Relaxed surfaces of TlCs2Br2I (P-3m1)

Miller indices refer to the conventional cell with roughly a = 5.1 Å, c = 12.5 Å. A slab's termination, or an adsorbate's site, needn't be the most stable one. Unless it was free, the lattice is the bulk crystal's, which may come from another functional.

A (01-12) slab (8 Br, 8 Cs, 4 I and 4 Tl atoms), relaxed in r2SCAN:
24
Lattice="5.1424 0 0 0 15.2893 0 0 0 27.6818" pbc="T T F"
Cs 2.571 7.967 8.115
I 0 5.075 8.162
Cs 2.571 2.242 8.417
Br 0 10.569 8.441
Tl 2.571 12.812 8.783
Br 0 15.044 8.894
I 2.571 7.579 11.895
Br 2.571 12.973 11.94
Br 2.571 2.185 12.022
Cs 0 4.744 12.041
Cs 0 10.415 11.974
Tl 0 0.011 12.089
Tl 2.571 2.583 15.593
Cs 2.571 13.14 15.641
Br 0 0.409 15.66
Br 0 4.911 15.742
Cs 2.571 7.469 15.708
I 0 10.305 15.787
Br 2.571 2.84 18.788
Tl 0 5.072 18.899
Br 2.571 7.315 19.241
Cs 0 0.353 19.265
I 2.571 12.809 19.519
Cs 0 9.917 19.567

A (01-13) slab (20 Br, 20 Cs, 10 I and 10 Tl atoms), relaxed in r2SCAN with the first 26 atoms held:
60
Lattice="10.2848 0 0 -2.5712 18.2463 0 0 0 31.5455" pbc="T T F"
I 2.571 14.015 12.74
I 7.714 14.015 12.74
Cs 0 11.276 13.504
Cs 5.142 11.276 13.504
Br 2.571 8.761 14.029
Br 7.714 8.761 14.029
Tl 0 6.522 14.256
Tl 5.142 6.522 14.256
Br 2.571 4.283 14.484
Br 7.714 4.283 14.484
Cs 0 1.767 15.008
Cs 5.142 1.767 15.008
I 0 17.275 15.773
I 5.142 17.275 15.773
Cs 2.571 14.537 16.537
Cs 7.714 14.537 16.537
Br 0 12.022 17.062
Br 5.142 12.022 17.062
Tl 2.571 9.783 17.289
Tl 7.714 9.783 17.289
Br 0 7.544 17.517
Br 5.142 7.544 17.517
Cs 2.571 5.028 18.041
Cs 7.714 5.028 18.041
I 0 2.29 18.806
I 5.142 2.29 18.806
Tl 7.72 17.929 8.346
Br -0.327 15.898 8.584
Br 5.468 15.91 8.588
Cs 2.573 13.605 8.926
Cs 7.705 13.217 8.978
I 5.032 10.649 9.657
I 0.105 10.664 9.652
Cs 7.723 8.051 10.435
Cs 2.553 7.939 10.46
Br -0.048 5.583 11.129
Br 5.178 5.582 11.098
Br 0.016 0.997 11.359
Tl 2.664 3.441 11.394
Tl 7.651 3.452 11.396
Br 5.113 1.253 11.575
Cs 0.054 16.801 11.985
Cs 5.083 16.82 11.984
Cs -0.054 17.75 19.56
Cs 5.202 17.731 19.562
Br 7.743 15.051 19.971
Tl 5.205 12.853 20.15
Tl -0.093 12.864 20.152
Br 2.555 15.307 20.186
Br 2.619 10.721 20.417
Br 7.678 10.722 20.448
Cs 5.133 8.254 21.111
Cs 0.018 8.365 21.085
I 2.466 5.64 21.894
I 7.824 5.656 21.889
Cs -0.002 2.7 22.62
Cs 5.151 3.087 22.568
Br 2.898 0.406 22.962
Br 7.388 0.394 22.958
Tl 2.565 16.622 23.199

A (01-11) slab (16 Br, 16 Cs, 8 I and 8 Tl atoms), relaxed in r2SCAN with the first 22 atoms held:
48
Lattice="10.2848 0 0 -2.5712 13.2009 0 0 0 33.1495" pbc="T T F"
Br 0 3.595 13.209
Br 5.142 3.595 13.209
Cs 2.571 6.071 13.899
Cs 7.714 6.071 13.899
I 0 8.854 14.479
I 5.142 8.854 14.479
Cs 2.571 11.637 15.058
Cs 7.714 11.637 15.058
Br 2.571 0.912 15.748
Br 7.714 0.912 15.748
Tl 0 3.005 16.575
Tl 5.142 3.005 16.575
Br 2.571 5.098 17.402
Br 7.714 5.098 17.402
Cs 0 7.573 18.091
Cs 5.142 7.573 18.091
I 2.571 10.356 18.671
I 7.714 10.356 18.671
Cs 0 13.14 19.25
Cs 5.142 13.14 19.25
Br 0 2.414 19.94
Br 5.142 2.414 19.94
Tl 0.026 0.33 8.636
Br 7.99 2.146 9.232
Br 2.3 2.196 9.216
Cs 5.161 4.357 9.624
Cs -0.023 4.766 9.768
I 2.694 7.284 10.184
I 7.602 7.365 10.197
Cs 0.078 10.002 10.832
Cs 5.076 10.111 10.848
Br 7.759 12.477 11.545
Br 2.539 12.552 11.657
Tl 2.631 1.473 12.427
Tl 7.644 1.474 12.443
Tl 2.512 4.537 20.723
Tl 7.784 4.536 20.707
Br 0.032 6.658 21.492
Br 5.097 6.733 21.604
Cs 7.78 9.099 22.301
Cs 2.493 9.208 22.317
I 5.254 11.846 22.953
I -0.123 11.926 22.966
Cs 5.166 1.244 23.382
Cs -0.018 1.652 23.525
Br 2.842 3.814 23.934
Br 7.437 3.864 23.917
Tl 5.117 5.68 24.513

A (0001) slab (4 Br, 4 Cs, 2 I and 2 Tl atoms), relaxed in r2SCAN with the first 2 atoms held:
12
Lattice="5.1424 0 0 0 8.9069 0 0 0 28.807" pbc="T T F"
I 0 0 14.403
I 2.571 4.453 14.403
Tl 0 0.138 8.386
Br 2.571 7.731 9.796
Br 0 2.643 9.932
Cs 0 5.864 11.834
Cs 2.571 1.522 12.099
Cs 0 2.931 16.708
Cs 2.571 7.496 16.973
Br 2.571 1.81 18.875
Br 0 5.629 19.011
Tl 2.571 4.315 20.421
